Computed properties of BeCe2As2Te (P-6m2)

This crystal was modelled from BeLa2P2Se (P-6m2; itself a randomly generated crystal) by replacing P by As, then replacing Se by Te, then replacing La by Ce.

PBEsol: plane-wave DFT, gave the structure
SevenNet-l3i5: machine-learned potential, relaxed for itself

Computing times, on virtual CPUs of a shared Intel Xeon (Granite Rapids) server
Method | k-points | One run
PBEsol | 9×9×3 | 3.6 min on 1 CPU
HSE06 | 5×5×2 | 2.4 min on 6 CPUs
SevenNet-l3i5 | n/a | under 1 s on 1 CPU
One run is the wall time to compute the 6-atom cell from scratch, at fixed geometry with those k-points, plus any analysis of its bands, orbitals and charges, which differs between methods.

A machine-learned potential finds that this structure, once disturbed, distorts and gains at least 96 meV per atom. The density of states is a broadened average over interpolated bands, and can be 20% or more from the value at the Fermi level itself. The orbitals' densities at the program's own Fermi level add up to more than the PBEsol density of states. Two such values in three are over 10% too low, and some by half. PBEsol: Without U the 4f levels lie too near the Fermi level. Bulk BeCe2As2Te was computed with parallel spins. At its relaxed geometry under PBEsol, the lower of two antiparallel starts ends within 15 meV per magnetic atom, so the true order is left open.

The crystal is hexagonal (P-6m2). Its primitive cell in POSCAR format:
BeCe2As2Te
1.0
4.4758 0 0
-2.2379 3.8762 0
0 0 10.6347
Be As Te Ce
1 2 1 2
Direct
0.6667 0.3333 0.5
0.6667 0.3333 0.3059
0.6667 0.3333 0.6941
0 0 0
0.3333 0.6667 0.8114
0.3333 0.6667 0.1886

Method | Formation energy (eV/atom) | Spin moment per atom (μB) | Volume per atom (Å³) | Density of states at E_F (states/eV per atom)
PBEsol | −0.614 | 0.33 | 30.75 | 2.25
SevenNet-l3i5 | −0.745 | n/a | 31.20 | n/a

It has no band gap in PBEsol, and the states at the Fermi level are mainly Ce f. r2SCAN in a DFT program has no result, as its electronic state failed the program's own checks.

At 0 K, PBEsol finds almost no stiffness against one strain.